Relaxed surfaces of N2O2F2Lu6Se6Mg3 (P-1)

Miller indices refer to the conventional cell with roughly a = 6.6 Å, b = 6.5 Å, c = 10.1 Å, alpha = 96.2°, beta = 96.3°, gamma = 120.1°. A slab's termination, or an adsorbate's site, needn't be the most stable one. Unless it was free, the lattice is the bulk crystal's, which may come from another functional.

A (111) slab (8 F, 24 Lu, 12 Mg, 8 N, 8 O and 24 Se atoms), relaxed in r2SCAN+rVV10:
84
Lattice="11.4383 0 0 -5.67 11.2428 0 0 0 25.7195" pbc="T T F"
F -2.076 4.342 7.821
O 2.015 4.467 7.891
N 5.782 4.393 7.952
Se -1.825 7.64 8.15
Se 2.008 7.771 8.227
Se 5.754 7.729 8.282
Lu 3.912 5.347 8.389
Lu 7.503 5.526 8.391
Se 0.042 0.304 8.469
Se 3.81 0.336 8.488
Se 7.623 0.361 8.532
Lu 0.184 5.451 8.542
Mg -3.722 9.523 8.56
Mg 0.063 9.565 8.589
Mg 3.869 9.604 8.577
Lu 5.624 2.551 8.918
Lu 9.718 2.425 8.991
Lu 1.889 2.631 8.968
N -0.025 3.516 9.525
F 7.773 3.482 9.646
O 3.8 3.551 9.691
O 7.735 6.032 10.504
N 0.129 6.119 10.626
F 3.751 6.124 10.578
Lu -1.794 7.034 11.077
Lu 1.839 7.284 11.131
Se -3.682 9.375 11.148
Mg 7.67 0.022 11.242
Mg 3.824 0.095 11.249
Se 0.021 9.4 11.227
Se 3.916 9.376 11.168
Mg 0.05 0.046 11.26
Lu 5.883 7.088 11.299
Lu -0.041 4.171 11.605
Se 1.919 1.906 11.724
Se 5.814 1.885 11.669
Se 9.539 1.888 11.689
Lu 3.998 4.004 11.79
Lu 7.635 4.228 11.801
N 5.727 5.148 12.304
F 2.09 5.14 12.384
O -1.897 5.22 12.408
F -1.945 7.749 13.336
O 2.042 7.669 13.312
N 5.856 7.741 13.415
Lu 3.948 8.66 13.919
Lu -3.853 8.884 13.929
Se -1.775 10.983 13.996
Se 2.044 11 14.03
Lu 0.186 8.718 14.114
Se 5.769 11.003 14.051
Lu 5.7 5.801 14.421
Mg 1.99 1.551 14.47
Mg 5.765 1.6 14.459
Mg 9.583 1.624 14.478
Se 0.124 3.488 14.492
Se 3.827 3.513 14.571
Se 7.667 3.513 14.551
Lu -1.695 5.604 14.588
Lu 1.939 5.855 14.642
N 0.016 6.77 15.093
F 7.832 6.765 15.141
O 3.848 6.857 15.215
O -3.655 9.338 16.028
F 3.811 9.407 16.074
N 0.17 9.373 16.194
Lu 1.865 10.464 16.728
Lu -1.744 10.257 16.751
Lu 5.959 10.338 16.801
Mg 0.082 3.323 17.131
Mg 7.715 3.284 17.143
Se 2.005 1.31 17.232
Se 9.63 1.285 17.187
Mg 3.866 3.365 17.159
Lu -0.039 7.437 17.178
Se 5.772 1.342 17.25
Lu 4.08 7.363 17.328
Lu -3.767 7.542 17.331
Se 5.829 5.159 17.438
Se -1.863 5.118 17.492
Se 1.97 5.248 17.57
O -1.87 8.421 17.828
N 5.802 8.495 17.768
F 2.22 8.547 17.899

A (1-22) slab (8 F, 24 Lu, 12 Mg, 8 N, 8 O and 24 Se atoms), relaxed in r2SCAN+rVV10:
84
Lattice="11.4037 0 0 -1.9796 11.2563 0 0 0 25.8435" pbc="T T F"
F 2.741 0.557 7.824
N 1.47 7.881 7.983
O 2.086 4.273 8.075
Se 5.977 0.98 8.192
Se 5.358 4.758 8.264
Lu 2.798 6.315 8.336
Se 4.736 8.479 8.335
Se 8.465 9.186 8.525
Lu 2.096 9.855 8.548
Se 9.788 1.654 8.555
Lu 3.44 2.604 8.585
Mg 7.501 3.207 8.645
Se 9.218 5.396 8.571
Mg 6.881 6.927 8.604
Mg 6.16 10.68 8.633
Lu 0.254 3.788 9.008
Lu -0.395 7.816 8.962
Lu 0.875 0.09 9.106
O 1.508 2.142 9.606
N 0.224 9.791 9.642
F 0.921 5.869 9.805
F 3.384 6.396 10.532
N 4.089 2.512 10.636
O 2.797 10.15 10.709
Lu 5.494 0.942 11.006
Se 6.639 6.865 11.178
Mg 9.543 1.584 11.332
Se 7.343 3.133 11.268
Lu 4.741 4.505 11.319
Mg 8.876 5.348 11.293
Lu 4.106 8.479 11.331
Mg 8.225 9.094 11.301
Se 6.021 10.663 11.257
Lu 2.196 2.394 11.729
Se -0.393 3.783 11.732
Se -1.05 7.514 11.744
Lu 0.841 9.71 11.692
Se 0.298 0.046 11.794
Lu 1.464 5.981 11.974
O 2.158 8.03 12.34
N 2.84 4.394 12.406
F 3.533 0.523 12.546
F 5.987 1.022 13.298
N 4.7 8.407 13.438
O 5.382 4.771 13.503
Lu 6.075 6.82 13.869
Se 9.221 1.499 14.049
Se 8.59 5.287 14.1
Se 7.933 9.018 14.112
Lu 5.344 10.408 14.115
Lu 6.699 3.091 14.152
Mg 10.719 3.707 14.542
Lu 3.434 4.322 14.513
Lu 2.799 8.296 14.524
Mg 9.4 11.217 14.512
Se 1.519 2.138 14.586
Mg 10.068 7.453 14.55
Se 0.197 9.669 14.575
Se 0.901 5.936 14.665
Lu 4.025 0.602 14.838
O 4.743 2.651 15.135
N 3.451 10.289 15.208
F 4.155 6.405 15.312
F 6.619 6.932 16.038
N 7.316 3.01 16.201
O 6.032 10.659 16.238
Lu 8.644 1.455 16.738
Lu 7.286 9.013 16.836
Lu 7.934 4.985 16.881
Mg 1.38 2.121 17.21
Mg 0.659 5.874 17.24
Mg 0.039 9.594 17.198
Lu 5.444 2.946 17.296
Se 10.479 3.616 17.318
Se 9.726 7.405 17.273
Lu 4.1 10.197 17.259
Se 9.156 11.147 17.288
Se 2.804 4.322 17.508
Lu 4.742 6.486 17.507
Se 2.182 8.043 17.579
Se 3.542 0.565 17.651
O 5.454 8.528 17.768
N 6.07 4.92 17.86
F 6.779 0.988 18.019

A (-212) slab (8 F, 24 Lu, 12 Mg, 8 N, 8 O and 24 Se atoms), relaxed in r2SCAN+rVV10:
84
Lattice="11.3745 0 0 -1.917 11.2282 0 0 0 25.8087" pbc="T T F"
N 1.882 1.228 7.83
F 9.377 1.112 7.915
O 5.766 1.187 7.913
Se 9.497 4.42 8.13
Se 5.627 4.511 8.246
Se 1.912 4.548 8.3
Lu 3.757 2.089 8.364
Lu 7.454 2.388 8.439
Lu 0.15 2.212 8.46
Se 9.464 8.324 8.546
Se 1.862 8.365 8.508
Mg -0.006 6.312 8.609
Mg 7.572 6.308 8.602
Mg 3.767 6.391 8.611
Se 5.688 8.363 8.55
Lu 7.679 10.39 9.046
Lu 3.62 10.591 8.966
Lu 0.022 10.683 8.965
F 7.658 0.212 9.591
O 11.266 0.317 9.625
N 3.816 0.37 9.693
N 7.542 2.816 10.51
O 0.093 2.856 10.592
F 3.729 2.968 10.696
Lu 9.443 3.762 11.111
Lu 5.795 3.884 11.245
Lu 1.795 4.072 11.225
Se 7.615 6.134 11.207
Se -0.079 6.155 11.234
Se 3.799 6.166 11.209
Mg 1.87 8.1 11.238
Mg 5.679 8.027 11.288
Mg 9.471 8.082 11.342
Lu -0.112 0.962 11.729
Se 3.841 9.909 11.72
Se 7.529 9.913 11.728
Lu 3.885 0.765 11.751
Lu 7.609 1.065 11.813
Se -0.038 9.922 11.764
F 1.953 1.876 12.319
O 5.607 1.972 12.404
N 9.499 2.017 12.447
N 1.863 4.437 13.361
O 5.755 4.481 13.405
F 9.409 4.578 13.489
Lu 3.753 5.389 13.996
Se 9.484 7.76 14.045
Lu 0.1 5.492 14.079
Lu 7.477 5.689 14.058
Se 1.916 7.769 14.081
Se 5.604 7.773 14.089
Mg -0.026 9.601 14.466
Mg 3.766 9.655 14.52
Se 0.066 0.299 14.575
Se 3.747 0.32 14.601
Se 7.563 0.288 14.6
Lu 9.567 2.382 14.584
Lu 5.567 2.569 14.563
Mg 7.575 9.582 14.571
Lu 1.919 2.692 14.697
F 7.633 3.486 15.113
O -0.106 3.598 15.217
N 3.82 3.638 15.299
N 7.546 6.084 16.116
O 0.096 6.136 16.184
F 3.704 6.241 16.217
Lu 9.423 6.999 16.844
Lu 5.825 7.092 16.843
Lu 1.766 7.292 16.763
Mg -0.006 0.142 17.2
Mg 3.79 0.146 17.206
Mg 7.595 0.063 17.197
Lu -0.162 4.242 17.348
Se 3.758 9.319 17.258
Se 7.583 9.317 17.301
Se -0.019 9.358 17.262
Lu 3.908 4.066 17.37
Lu 7.605 4.365 17.444
Se 9.45 1.906 17.509
Se 5.735 1.943 17.563
Se 1.865 2.034 17.679
F 1.985 5.342 17.894
O 5.596 5.267 17.896
N 9.481 5.226 17.979
